Relaxed structures from a DFT study of Si substituting for Ti at the coincidence interface of C54 TiSi2(001) with bcc Ta(110)

They can include metastable forms and reference structures, such as a clean host or a free molecule. Learned potentials proposed many of the starting structures, and made any amorphous part.

A slab (Si73Ta60Ti35), relaxed in r2SCAN with the first 33 atoms held:
168
Lattice="7.1153 4.1324 0 -7.2 12.3972 0 0 0 33.49" pbc="T T F"
Ta 2.035 4.507 12.971
Ta -0.79 9.544 13.303
Ta -2.353 11.867 13.297
Ta -1.022 14.981 13.343
Ta 0.564 1.54 13.354
Ta 3.406 1.986 13.377
Ta -0.773 4.052 13.422
Ta 4.842 4.965 13.412
Ta -2.115 6.433 13.356
Ta 0.659 7.025 13.376
Ta 3.507 7.469 13.354
Ta -3.633 8.828 13.431
Ta 0.491 12.584 13.43
Ta 2.095 10.055 13.56
Ta -5.242 11.346 13.56
Si 4.44 3.232 15.46
Si -0.367 5.791 15.47
Si -2.848 10.268 15.456
Si -0.292 11.151 15.455
Si 2.057 1.671 15.593
Ti 2.036 4.512 15.587
Si -3.042 7.256 15.608
Si 2.013 7.353 15.588
Si -0.079 14.169 15.589
Si -0.278 2.968 15.663
Ti 6.833 4.409 15.73
Si 4.355 6.055 15.655
Ti -0.439 8.493 15.702
Ti 4.353 8.743 15.731
Ti -2.695 12.928 15.699
Ti 1.993 12.774 15.815
Si 1.973 9.988 16.05
Si -5.097 11.433 16.051
Ta 1.314 2.972 6.507
Ta 4.163 3.528 6.511
Ta -0.099 5.486 6.513
Ta 2.75 6.041 6.507
Ta 5.59 6.573 6.518
Ta -1.557 7.955 6.532
Ta 1.311 8.522 6.531
Ta 4.16 9.089 6.517
Ta -2.995 10.424 6.543
Ta -0.142 10.984 6.543
Ta 2.704 11.54 6.539
Ta -4.448 12.887 6.529
Ta -1.58 13.453 6.53
Ta 1.275 14.001 6.538
Ta -0.181 16.454 6.515
Ta 0.605 1.457 8.72
Ta -0.818 3.963 8.709
Ta 2.032 4.507 8.686
Ta 4.882 5.051 8.708
Ta -2.239 6.445 8.747
Ta 0.606 7.007 8.72
Ta 3.459 7.557 8.721
Ta -0.834 9.474 8.749
Ta -2.303 11.934 8.747
Ta -3.742 14.402 8.717
Ta -0.898 14.964 8.743
Ta -3.698 8.911 8.771
Ta 2.022 10.036 8.766
Ta -5.159 11.373 8.764
Ta 0.561 12.497 8.77
Ta 1.278 2.923 10.995
Ta 4.162 3.523 11.012
Ta 6.998 4.079 11.043
Ta -0.098 5.489 11.017
Ta 2.787 6.09 10.993
Ta 5.591 6.575 11.048
Ta -1.533 7.944 11.042
Ta 4.182 9.069 11.049
Ta -1.605 13.463 11.036
Ta 1.333 8.558 11.071
Ta -3.013 10.414 11.061
Ta -0.126 10.994 11.063
Ta 2.704 11.528 11.111
Ta -4.469 12.851 11.068
Ta 1.272 14.013 11.108
Si 3.284 3.85 17.726
Si 0.795 5.187 17.734
Ti -1.573 14.861 17.749
Ti 0.882 2.43 17.822
Si -1.464 3.826 17.81
Si 5.549 5.218 17.799
Ti -1.553 6.561 17.763
Ti 3.2 6.607 17.826
Si 0.844 7.968 17.814
Si -1.631 9.291 17.811
Si -1.506 12.116 17.8
Si -3.969 13.451 17.81
Si -3.898 7.967 17.916
Si -6.338 12.114 17.943
Si 0.763 13.44 17.901
Si 3.205 9.314 17.956
Ti -3.863 10.682 17.959
Ti 0.728 10.724 17.961
Ti 3.235 2.466 19.93
Si 5.648 3.847 19.928
Si 0.888 3.866 19.925
Si 3.184 5.174 19.921
Ti 0.829 6.569 19.947
Si -1.608 13.463 19.931
Si 0.833 1.083 19.991
Si -1.588 5.187 19.957
Ti 5.588 6.59 19.963
Si -1.509 7.964 19.961
Si 3.241 7.956 20.019
Si 0.782 9.28 20.021
Ti -1.557 10.703 19.988
Ti 3.19 10.705 20.049
Si -3.913 12.132 19.998
Si 0.844 12.109 20.044
Ti 0.813 14.836 20.018
Si -3.961 9.298 20.061
Si 2.095 5.92 22.049
Si -0.298 1.798 22.073
Si 2.011 3.138 22.062
Ti -0.325 4.53 22.084
Ti 4.417 4.525 22.063
Si -0.403 7.254 22.131
Si 4.391 7.282 22.146
Ti 2.033 8.654 22.143
Si -2.802 11.374 22.109
Si 1.941 11.385 22.148
Ti -5.16 12.774 22.1
Ti -0.41 12.775 22.111
Si -2.751 14.166 22.062
Si -0.459 15.509 22.068
Si -2.648 5.914 22.18
Ti -2.738 8.612 22.165
Si -5.099 10.024 22.155
Si -0.343 9.998 22.166
Si 2.066 1.795 24.213
Si -0.341 3.145 24.238
Si 4.371 3.115 24.189
Ti 2.1 4.525 24.213
Ti 6.787 4.507 24.161
Si -0.083 5.9 24.176
Si 4.5 5.888 24.227
Si 2.036 7.203 24.243
Ti -2.785 12.794 24.219
Si -0.365 14.189 24.223
Si -2.941 7.236 24.323
Si -2.782 10.044 24.285
Si 2.022 10.069 24.284
Si -5.226 11.405 24.261
Si -0.442 11.4 24.256
Ti 1.949 12.782 24.308
Ti -0.344 8.622 24.406
Ti 4.39 8.644 24.378
Si -1.443 6.453 25.972
Si 1.852 8.506 26.285
Si -4.03 13.544 26.31
Ti -1.642 14.825 26.333
Ti 0.853 2.404 26.387
Si -1.395 3.6 26.395
Si 3.27 3.707 26.382
Si 5.643 5.092 26.358
Ti 3.307 6.431 26.379
Ti -4.01 10.845 26.395
Ti 0.777 10.81 26.374
Si -6.452 12.122 26.373
Si -1.51 12.173 26.386
Si 0.677 13.614 26.45
Si -1.765 9.767 26.499
Si 1.25 4.915 26.683
Si -4.433 8.347 26.85
Si -0.312 8.121 27.281

A slab (Si73Ta60Ti35), relaxed in r2SCAN with the first 33 atoms held:
168
Lattice="7.1153 4.1324 0 -7.2 12.3972 0 0 0 33.49" pbc="T T F"
Ta 2.035 4.507 12.971
Ta -0.79 9.544 13.303
Ta -2.353 11.867 13.297
Ta -1.022 14.981 13.343
Ta 0.564 1.54 13.354
Ta 3.406 1.986 13.377
Ta -0.773 4.052 13.422
Ta 4.842 4.965 13.412
Ta -2.115 6.433 13.356
Ta 0.659 7.025 13.376
Ta 3.507 7.469 13.354
Ta -3.633 8.828 13.431
Ta 0.491 12.584 13.43
Ta 2.095 10.055 13.56
Ta -5.242 11.346 13.56
Si 4.44 3.232 15.46
Si -0.367 5.791 15.47
Si -2.848 10.268 15.456
Si -0.292 11.151 15.455
Si 2.057 1.671 15.593
Ti 2.036 4.512 15.587
Si -3.042 7.256 15.608
Si 2.013 7.353 15.588
Si -0.079 14.169 15.589
Si -0.278 2.968 15.663
Ti 6.833 4.409 15.73
Si 4.355 6.055 15.655
Ti -0.439 8.493 15.702
Ti 4.353 8.743 15.731
Ti -2.695 12.928 15.699
Ti 1.993 12.774 15.815
Si 1.973 9.988 16.05
Si -5.097 11.433 16.051
Ta 1.314 2.972 6.508
Ta 4.163 3.528 6.512
Ta -0.099 5.486 6.513
Ta 2.75 6.041 6.508
Ta 5.59 6.573 6.518
Ta -1.557 7.955 6.532
Ta 1.311 8.522 6.531
Ta 4.16 9.089 6.517
Ta -2.995 10.424 6.543
Ta -0.142 10.984 6.543
Ta 2.704 11.539 6.54
Ta -4.448 12.887 6.529
Ta -1.579 13.453 6.53
Ta 1.275 14.002 6.538
Ta -0.181 16.454 6.515
Ta 0.605 1.457 8.72
Ta -0.818 3.963 8.709
Ta 2.032 4.507 8.686
Ta 4.882 5.051 8.707
Ta -2.239 6.445 8.747
Ta 0.606 7.007 8.72
Ta 3.459 7.557 8.721
Ta -0.834 9.474 8.749
Ta -2.303 11.934 8.747
Ta -3.742 14.402 8.718
Ta -0.898 14.964 8.743
Ta -3.698 8.911 8.771
Ta 2.022 10.036 8.767
Ta -5.159 11.373 8.764
Ta 0.561 12.497 8.77
Ta 1.278 2.923 10.995
Ta 4.162 3.523 11.012
Ta 6.998 4.079 11.043
Ta -0.098 5.489 11.016
Ta 2.787 6.09 10.993
Ta 5.591 6.575 11.048
Ta -1.533 7.944 11.043
Ta 4.183 9.069 11.049
Ta -1.605 13.463 11.037
Ta 1.333 8.558 11.071
Ta -3.012 10.414 11.061
Ta -0.126 10.993 11.063
Ta 2.705 11.528 11.111
Ta -4.469 12.851 11.068
Ta 1.272 14.013 11.108
Si 3.289 3.852 17.732
Si 0.789 5.182 17.739
Ti -1.568 14.867 17.748
Ti 0.884 2.431 17.825
Si -1.464 3.817 17.815
Si 5.547 5.217 17.807
Ti -1.559 6.553 17.76
Ti 3.197 6.601 17.831
Si 0.842 7.957 17.819
Si -1.628 9.285 17.809
Si -1.504 12.123 17.794
Si -3.966 13.461 17.813
Si -3.899 7.967 17.91
Si -6.332 12.121 17.944
Si 0.767 13.445 17.899
Si 3.199 9.305 17.956
Ti -3.856 10.688 17.952
Ti 0.726 10.722 17.959
Ti 3.229 2.474 19.946
Si 5.649 3.848 19.937
Si 0.899 3.861 19.933
Si 3.178 5.171 19.937
Si -1.507 7.954 19.948
Si -1.604 13.468 19.925
Si 0.838 1.085 19.999
Si -1.591 5.175 19.954
Ti 0.83 6.558 19.965
Ti 5.586 6.584 19.981
Si 3.244 7.952 20.031
Si -3.96 9.304 20.043
Si 0.785 9.274 20.014
Ti -1.551 10.705 19.971
Ti 3.194 10.705 20.04
Si -3.912 12.139 19.989
Si 0.849 12.116 20.034
Ti 0.814 14.843 20.017
Si -2.738 14.188 22.045
Si -0.281 1.788 22.092
Si 2.009 3.15 22.123
Ti -0.34 4.494 22.07
Ti 4.425 4.534 22.079
Si 2.062 5.866 22.096
Si -0.383 7.27 22.122
Ti -2.731 8.619 22.128
Ti 2.014 8.655 22.144
Si -5.09 10.026 22.132
Si -2.788 11.374 22.081
Si 1.946 11.385 22.132
Ti -5.132 12.792 22.107
Ti -0.4 12.779 22.105
Si -0.437 15.524 22.086
Si -2.668 5.891 22.17
Si 4.368 7.259 22.167
Si -0.341 10.015 22.151
Si -0.421 5.836 24.119
Si -0.315 3.118 24.247
Si 4.404 3.11 24.177
Ti 6.821 4.504 24.209
Si 2.153 7.234 24.17
Si -2.746 10.048 24.246
Si -5.155 11.395 24.249
Ti -2.755 12.806 24.169
Si -0.319 14.181 24.22
Si 2.117 1.769 24.265
Si 4.501 5.851 24.272
Si -2.928 7.28 24.258
Si 2.022 10.076 24.304
Si -0.438 11.396 24.252
Ti 1.978 12.778 24.27
Ti 1.987 4.561 24.359
Ti -0.338 8.631 24.375
Ti 4.351 8.638 24.429
Si 0.747 6.573 26.006
Si -1.688 6.629 26.142
Si 2.091 8.714 26.347
Ti -1.551 14.827 26.331
Ti 0.878 2.344 26.389
Si -1.43 3.393 26.401
Si 3.399 3.686 26.352
Si 5.628 5.045 26.426
Ti 3.285 6.446 26.41
Si -1.692 9.584 26.391
Ti -3.949 10.76 26.4
Ti 0.729 10.843 26.424
Si -6.318 12.037 26.352
Si -1.603 12.168 26.351
Si -3.851 13.447 26.386
Si 0.782 13.561 26.413
Si -4.274 8.189 26.704
Si 1.491 4.651 27.228

A slab (Si73Ta60Ti35), relaxed in r2SCAN with the first 33 atoms held:
168
Lattice="7.1153 4.1324 0 -7.2 12.3972 0 0 0 33.49" pbc="T T F"
Ta 2.035 4.507 12.971
Ta -0.79 9.544 13.303
Ta -2.353 11.867 13.297
Ta -1.022 14.981 13.343
Ta 0.564 1.54 13.354
Ta 3.406 1.986 13.377
Ta -0.773 4.052 13.422
Ta 4.842 4.965 13.412
Ta -2.115 6.433 13.356
Ta 0.659 7.025 13.376
Ta 3.507 7.469 13.354
Ta -3.633 8.828 13.431
Ta 0.491 12.584 13.43
Ta 2.095 10.055 13.56
Ta -5.242 11.346 13.56
Si 4.44 3.232 15.46
Si -0.367 5.791 15.47
Si -2.848 10.268 15.456
Si -0.292 11.151 15.455
Si 2.057 1.671 15.593
Ti 2.036 4.512 15.587
Si -3.042 7.256 15.608
Si 2.013 7.353 15.588
Si -0.079 14.169 15.589
Si -0.278 2.968 15.663
Ti 6.833 4.409 15.73
Si 4.355 6.055 15.655
Ti -0.439 8.493 15.702
Ti 4.353 8.743 15.731
Ti -2.695 12.928 15.699
Ti 1.993 12.774 15.815
Si 1.973 9.988 16.05
Si -5.097 11.433 16.051
Ta 1.314 2.972 6.507
Ta 4.163 3.527 6.511
Ta -0.099 5.486 6.513
Ta 2.75 6.041 6.507
Ta 5.589 6.573 6.518
Ta -1.557 7.955 6.532
Ta 1.311 8.522 6.531
Ta 4.16 9.089 6.517
Ta -2.995 10.424 6.543
Ta -0.142 10.983 6.543
Ta 2.704 11.539 6.539
Ta -4.448 12.887 6.529
Ta -1.579 13.453 6.53
Ta 1.275 14.001 6.538
Ta -0.181 16.454 6.515
Ta 0.605 1.456 8.72
Ta -0.818 3.963 8.709
Ta 2.032 4.507 8.686
Ta 4.882 5.051 8.708
Ta -2.239 6.445 8.746
Ta 0.606 7.007 8.72
Ta 3.459 7.557 8.721
Ta -0.834 9.474 8.749
Ta -2.303 11.934 8.747
Ta -3.742 14.402 8.717
Ta -0.898 14.964 8.743
Ta -3.698 8.911 8.771
Ta 2.022 10.036 8.766
Ta -5.159 11.373 8.764
Ta 0.56 12.497 8.77
Ta 1.278 2.923 10.995
Ta 4.162 3.523 11.012
Ta 6.998 4.078 11.043
Ta -0.098 5.489 11.016
Ta 2.787 6.09 10.993
Ta 5.591 6.575 11.048
Ta -1.533 7.944 11.042
Ta 4.183 9.069 11.049
Ta -1.605 13.463 11.036
Ta 1.333 8.558 11.07
Ta -3.013 10.414 11.061
Ta -0.126 10.993 11.063
Ta 2.705 11.528 11.111
Ta -4.469 12.851 11.069
Ta 1.272 14.013 11.108
Si 3.284 3.851 17.728
Si 0.794 5.183 17.735
Ti 0.882 2.429 17.825
Si -1.466 3.821 17.812
Si 5.547 5.215 17.804
Ti -1.555 6.558 17.763
Ti 3.199 6.603 17.826
Si 0.844 7.964 17.815
Si -1.629 9.287 17.811
Si -1.504 12.121 17.8
Si -3.967 13.455 17.809
Ti -1.571 14.863 17.753
Si -3.9 7.968 17.911
Si -6.337 12.114 17.944
Si 0.765 13.441 17.901
Si 3.204 9.309 17.953
Ti -3.86 10.685 17.955
Ti 0.727 10.723 17.96
Ti 3.237 2.468 19.93
Si 5.649 3.846 19.937
Si 0.89 3.861 19.932
Si 3.18 5.17 19.929
Si -1.607 13.462 19.936
Si 0.84 1.08 19.996
Si -1.585 5.183 19.956
Ti 0.83 6.562 19.951
Ti 5.589 6.585 19.97
Si -1.506 7.955 19.954
Si 3.241 7.951 20.018
Si -3.965 9.303 20.049
Si 0.785 9.277 20.017
Ti -1.555 10.705 19.98
Ti 3.19 10.707 20.04
Si -3.914 12.137 19.992
Si 0.845 12.113 20.044
Ti 0.811 14.839 20.019
Si -0.295 1.776 22.083
Si 2.008 3.125 22.072
Ti -0.335 4.507 22.083
Ti 4.42 4.528 22.076
Si 2.082 5.909 22.064
Si -0.393 7.239 22.129
Si 4.379 7.266 22.136
Ti -2.725 8.636 22.134
Ti 2.023 8.648 22.138
Si -5.095 10.029 22.146
Si -0.336 10.017 22.15
Si -2.795 11.388 22.091
Si 1.954 11.385 22.137
Ti -5.146 12.776 22.11
Ti -0.408 12.773 22.123
Si -2.747 14.186 22.061
Si -0.448 15.512 22.087
Si -2.663 5.912 22.159
Si 2.103 1.78 24.239
Si -0.295 3.101 24.225
Si 4.37 3.124 24.21
Ti 2.069 4.522 24.228
Ti 6.797 4.502 24.199
Si -0.18 5.847 24.211
Si 4.486 5.899 24.249
Si 2.01 7.231 24.235
Ti -2.761 12.808 24.2
Si -0.341 14.183 24.238
Si -2.888 7.298 24.262
Ti 4.425 8.644 24.342
Si 2.03 10.04 24.267
Si -2.807 10.065 24.251
Si -5.193 11.402 24.27
Si -0.443 11.385 24.282
Ti 1.964 12.767 24.287
Ti -0.396 8.629 24.353
Si -1.519 6.536 26.05
Ti 0.918 2.421 26.404
Si -1.376 3.457 26.395
Si 3.315 3.845 26.403
Si 5.614 5.091 26.416
Ti 3.263 6.619 26.358
Si 1.033 7.89 26.368
Si 3.008 9.364 26.398
Si -1.696 9.763 26.415
Ti 0.788 10.665 26.384
Ti -4.008 10.76 26.427
Si -6.375 12.104 26.374
Si -1.591 12.231 26.444
Si -3.935 13.48 26.351
Si 0.694 13.477 26.446
Ti -1.598 14.854 26.358
Si 1.219 4.986 26.615
Si -4.342 8.217 26.698

A slab (Si73Ta60Ti35), relaxed in r2SCAN with the first 33 atoms held:
168
Lattice="7.1153 4.1324 0 -7.2 12.3972 0 0 0 33.49" pbc="T T F"
Ta 2.035 4.507 12.971
Ta -0.79 9.544 13.303
Ta -2.353 11.867 13.297
Ta -1.022 14.981 13.343
Ta 0.564 1.54 13.354
Ta 3.406 1.986 13.377
Ta -0.773 4.052 13.422
Ta 4.842 4.965 13.412
Ta -2.115 6.433 13.356
Ta 0.659 7.025 13.376
Ta 3.507 7.469 13.354
Ta -3.633 8.828 13.431
Ta 0.491 12.584 13.43
Ta 2.095 10.055 13.56
Ta -5.242 11.346 13.56
Si 4.44 3.232 15.46
Si -0.367 5.791 15.47
Si -2.848 10.268 15.456
Si -0.292 11.151 15.455
Si 2.057 1.671 15.593
Ti 2.036 4.512 15.587
Si -3.042 7.256 15.608
Si 2.013 7.353 15.588
Si -0.079 14.169 15.589
Si -0.278 2.968 15.663
Ti 6.833 4.409 15.73
Si 4.355 6.055 15.655
Ti -0.439 8.493 15.702
Ti 4.353 8.743 15.731
Ti -2.695 12.928 15.699
Ti 1.993 12.774 15.815
Si 1.973 9.988 16.05
Si -5.097 11.433 16.051
Ta 1.315 2.972 6.507
Ta 4.164 3.527 6.511
Ta -0.099 5.486 6.513
Ta 2.75 6.041 6.508
Ta 5.59 6.573 6.518
Ta -1.556 7.955 6.532
Ta 1.312 8.522 6.531
Ta 4.16 9.089 6.517
Ta -2.995 10.424 6.543
Ta -0.142 10.983 6.543
Ta 2.704 11.54 6.54
Ta -4.447 12.887 6.529
Ta -1.579 13.453 6.53
Ta 1.275 14.001 6.538
Ta -0.18 16.454 6.515
Ta 0.606 1.456 8.72
Ta -0.817 3.963 8.709
Ta 2.033 4.507 8.686
Ta 4.883 5.051 8.707
Ta -2.239 6.445 8.747
Ta 0.606 7.007 8.72
Ta 3.459 7.557 8.721
Ta -0.834 9.474 8.749
Ta -2.303 11.934 8.747
Ta -3.742 14.402 8.718
Ta -0.897 14.964 8.743
Ta -3.698 8.911 8.771
Ta 2.022 10.036 8.767
Ta -5.159 11.373 8.764
Ta 0.561 12.497 8.77
Ta 1.279 2.923 10.995
Ta 4.162 3.524 11.012
Ta 6.998 4.079 11.043
Ta -0.098 5.489 11.016
Ta 2.787 6.09 10.993
Ta 5.591 6.574 11.049
Ta -1.532 7.944 11.043
Ta 4.183 9.068 11.049
Ta -1.605 13.463 11.037
Ta 1.333 8.558 11.071
Ta -3.012 10.414 11.061
Ta -0.126 10.993 11.063
Ta 2.705 11.528 11.111
Ta -4.468 12.851 11.069
Ta 1.272 14.013 11.108
Si 3.286 3.842 17.746
Si 0.791 5.172 17.739
Ti 0.877 2.431 17.841
Si -1.47 3.808 17.811
Si 5.538 5.205 17.81
Ti -1.556 6.553 17.76
Ti 3.191 6.588 17.823
Si 0.837 7.96 17.803
Si -1.629 9.291 17.801
Si -1.501 12.137 17.801
Si -3.969 13.466 17.822
Ti -1.567 14.871 17.758
Si -3.898 7.98 17.903
Si 3.212 9.305 17.942
Ti 0.726 10.735 17.945
Si 0.77 13.459 17.904
Ti -3.851 10.698 17.951
Si -6.323 12.124 17.955
Si 3.177 5.159 19.947
Ti 0.846 6.561 19.939
Si -1.497 7.954 19.935
Si 0.82 1.082 20.028
Ti 3.228 2.464 19.976
Si 5.652 3.846 19.966
Si 0.896 3.864 19.973
Si -1.564 5.169 19.954
Ti 5.599 6.574 19.974
Si 3.247 7.949 19.987
Si -3.968 9.311 20.032
Si 0.789 9.284 19.979
Ti -1.565 10.71 19.968
Ti 3.198 10.709 20.009
Si -3.912 12.138 20.008
Si 0.83 12.118 20.024
Si -1.619 13.475 19.951
Ti 0.798 14.853 20.04
Si 1.996 3.118 22.133
Ti 4.399 4.506 22.109
Si -2.665 5.912 22.105
Si 2.07 5.921 22.108
Si -0.365 7.234 22.112
Si 4.376 7.267 22.096
Ti -2.71 8.64 22.099
Ti 2.016 8.643 22.084
Si -5.079 10.044 22.13
Si -0.328 10.015 22.087
Si -2.785 11.387 22.12
Si 1.969 11.406 22.093
Ti -5.149 12.778 22.122
Ti -0.385 12.792 22.112
Si -2.734 14.165 22.117
Si -0.331 1.764 22.161
Ti -0.349 4.516 22.15
Si -0.453 15.534 22.159
Si 4.235 5.957 24.152
Si -2.908 7.276 24.191
Ti -0.253 8.64 24.247
Si 2.088 10.075 24.197
Si -0.332 11.364 24.207
Ti 2.016 12.789 24.234
Si 2.078 1.726 24.262
Si -0.242 3.138 24.269
Si 4.351 3.114 24.293
Ti 2.014 4.537 24.345
Si -0.214 5.92 24.277
Si 2.107 7.285 24.256
Ti 4.433 8.674 24.267
Si -2.647 9.976 24.276
Si -5.151 11.372 24.258
Ti -2.733 12.753 24.292
Si -0.321 14.138 24.278
Ti 6.72 4.506 24.362
Si -1.756 6.457 26.049
Si 5.323 6.759 26.084
Si 2.654 8.763 26.166
Si -1.354 11.927 26.319
Ti -1.655 14.64 26.349
Ti 0.772 2.191 26.398
Ti 0.736 7.036 26.426
Si -1.535 9.288 26.411
Ti -3.851 10.643 26.369
Ti 0.861 10.623 26.351
Si -6.2 11.869 26.428
Si -4.133 13.361 26.385
Si 0.804 13.377 26.44
Si 3.178 3.477 26.507
Si 3.005 5.847 26.559
Si -4.15 8.06 26.578
Si 0.915 4.597 26.878
Si 6.094 4.588 27.035

A slab (Si73Ta60Ti35), relaxed in r2SCAN with the first 33 atoms held:
168
Lattice="7.1153 4.1324 0 -7.2 12.3972 0 0 0 33.49" pbc="T T F"
Ta 2.035 4.507 12.971
Ta -0.79 9.544 13.303
Ta -2.353 11.867 13.297
Ta -1.022 14.981 13.343
Ta 0.564 1.54 13.354
Ta 3.406 1.986 13.377
Ta -0.773 4.052 13.422
Ta 4.842 4.965 13.412
Ta -2.115 6.433 13.356
Ta 0.659 7.025 13.376
Ta 3.507 7.469 13.354
Ta -3.633 8.828 13.431
Ta 0.491 12.584 13.43
Ta 2.095 10.055 13.56
Ta -5.242 11.346 13.56
Si 4.44 3.232 15.46
Si -0.367 5.791 15.47
Si -2.848 10.268 15.456
Si -0.292 11.151 15.455
Si 2.057 1.671 15.593
Ti 2.036 4.512 15.587
Si -3.042 7.256 15.608
Si 2.013 7.353 15.588
Si -0.079 14.169 15.589
Si -0.278 2.968 15.663
Ti 6.833 4.409 15.73
Si 4.355 6.055 15.655
Ti -0.439 8.493 15.702
Ti 4.353 8.743 15.731
Ti -2.695 12.928 15.699
Ti 1.993 12.774 15.815
Si 1.973 9.988 16.05
Si -5.097 11.433 16.051
Ta 1.314 2.972 6.508
Ta 4.163 3.527 6.512
Ta -0.099 5.486 6.513
Ta 2.75 6.041 6.508
Ta 5.59 6.573 6.518
Ta -1.557 7.955 6.532
Ta 1.311 8.522 6.531
Ta 4.16 9.089 6.517
Ta -2.995 10.424 6.543
Ta -0.142 10.983 6.543
Ta 2.704 11.539 6.54
Ta -4.448 12.887 6.529
Ta -1.579 13.453 6.53
Ta 1.274 14.002 6.538
Ta -0.18 16.454 6.515
Ta 0.605 1.456 8.72
Ta -0.818 3.963 8.709
Ta 2.032 4.506 8.686
Ta 4.882 5.051 8.707
Ta -2.239 6.445 8.746
Ta 0.606 7.007 8.72
Ta 3.459 7.557 8.721
Ta -0.834 9.474 8.749
Ta -2.303 11.934 8.747
Ta -3.742 14.402 8.717
Ta -0.898 14.964 8.743
Ta -3.698 8.911 8.771
Ta 2.022 10.036 8.766
Ta -5.159 11.373 8.764
Ta 0.56 12.497 8.77
Ta 1.278 2.922 10.995
Ta 4.162 3.523 11.012
Ta 6.998 4.079 11.043
Ta -0.098 5.489 11.017
Ta 2.787 6.09 10.993
Ta 5.591 6.574 11.049
Ta -1.533 7.944 11.043
Ta 4.183 9.068 11.049
Ta -1.605 13.463 11.037
Ta 1.333 8.558 11.07
Ta -3.012 10.414 11.061
Ta -0.126 10.993 11.062
Ta 2.705 11.528 11.11
Ta -4.469 12.851 11.068
Ta 1.272 14.013 11.108
Si 3.284 3.85 17.742
Si 0.789 5.177 17.741
Ti -1.57 14.868 17.748
Ti 0.878 2.433 17.834
Si -1.468 3.815 17.817
Si 5.54 5.213 17.81
Ti -1.558 6.554 17.766
Ti 3.194 6.595 17.829
Si 0.838 7.957 17.813
Si -1.625 9.29 17.811
Si -1.499 12.131 17.797
Si -3.97 13.465 17.815
Si -3.897 7.975 17.904
Si 3.204 9.302 17.949
Ti 0.728 10.728 17.949
Si -6.333 12.123 17.948
Si 0.768 13.453 17.896
Ti -3.854 10.698 17.957
Si 5.64 3.848 19.939
Si 3.166 5.163 19.944
Si -1.506 7.958 19.948
Si -1.619 13.471 19.927
Si 0.827 1.081 20.011
Ti 3.227 2.466 19.958
Si 0.884 3.867 19.955
Si -1.58 5.166 19.962
Ti 0.839 6.557 19.955
Ti 5.584 6.576 19.983
Si 3.242 7.952 20.017
Si -3.958 9.302 20.04
Si 0.792 9.277 19.994
Ti -1.564 10.719 19.974
Ti 3.192 10.709 20.019
Si -3.91 12.14 20.013
Si 0.846 12.118 20.022
Ti 0.806 14.845 20.021
Si -0.308 1.766 22.116
Si 1.994 3.137 22.102
Ti -0.348 4.517 22.136
Ti 4.407 4.512 22.093
Si -2.671 5.9 22.122
Si 2.065 5.903 22.118
Si -0.389 7.229 22.113
Si 4.358 7.243 22.136
Ti -2.714 8.632 22.137
Ti 2.001 8.628 22.131
Si -5.07 10.043 22.117
Si -0.341 10.029 22.086
Si -2.784 11.403 22.14
Si 1.97 11.405 22.105
Ti -5.153 12.781 22.123
Ti -0.395 12.794 22.095
Si -2.725 14.173 22.098
Si -0.467 15.511 22.098
Si 4.21 3.119 24.179
Ti -0.265 8.688 24.22
Si 2.07 10.082 24.228
Si -0.313 11.42 24.204
Ti 2.035 12.801 24.247
Si -0.18 14.158 24.196
Si 2.043 1.766 24.251
Si -0.385 3.102 24.255
Ti 1.993 4.512 24.313
Ti 6.792 4.46 24.256
Si -0.291 5.943 24.265
Si 4.422 5.863 24.256
Si -2.901 7.241 24.255
Si 1.985 7.233 24.303
Ti 4.353 8.632 24.32
Si -2.65 10.002 24.292
Si -5.111 11.398 24.263
Ti -2.73 12.812 24.321
Si -1.542 14.856 26.034
Si -1.864 6.152 26.147
Si -1.529 3.536 26.339
Si 2.458 8.791 26.254
Si -1.438 11.743 26.289
Ti 0.722 2.26 26.394
Si 5.471 5.076 26.389
Ti 3.214 6.332 26.434
Ti 0.394 7.245 26.423
Ti -3.86 10.713 26.361
Ti 0.846 10.754 26.393
Si -6.171 11.988 26.396
Si -4.182 13.461 26.361
Si 3.066 3.686 26.522
Si -3.989 8.035 26.523
Si -1.54 9.241 26.465
Si 0.988 13.391 26.501
Si 1.011 4.798 26.859
